Relaxed crystal structures

Mn3Pd12Ga (P4/mmm), relaxed in r2SCAN:
{"group": "P4/mmm", "cell": {"a": 3.909, "c": 15.51}, "sites": [["Mn", "1a", 0, 0, 0], ["Mn", "2g", 0, 0, 0.2516], ["Pd", "1c", 0.5, 0.5, 0], ["Pd", "1d", 0.5, 0.5, 0.5], ["Pd", "2h", 0.5, 0.5, 0.2506], ["Pd", "4i", 0, 0.5, 0.1254], ["Pd", "4i", 0, 0.5, 0.3768], ["Ga", "1b", 0, 0, 0.5]]}

Mn3Pd12Ga (P4mm), relaxed in r2SCAN:
{"group": "P4mm", "cell": {"a": 3.919, "c": 15.46}, "sites": [["Ga", "1a", 0, 0, 0.125], ["Mn", "1a", 0, 0, 0.8778], ["Mn", "1b", 0.5, 0.5, 0.3759], ["Mn", "1b", 0.5, 0.5, 0.6251], ["Pd", "1a", 0, 0, 0.3738], ["Pd", "1a", 0, 0, 0.6258], ["Pd", "1b", 0.5, 0.5, 0.1264], ["Pd", "1b", 0.5, 0.5, 0.8772], ["Pd", "2c", 0.5, 0, 0.0035], ["Pd", "2c", 0.5, 0, 0.2485], ["Pd", "2c", 0.5, 0, 0.5], ["Pd", "2c", 0.5, 0, 0.7514]]}
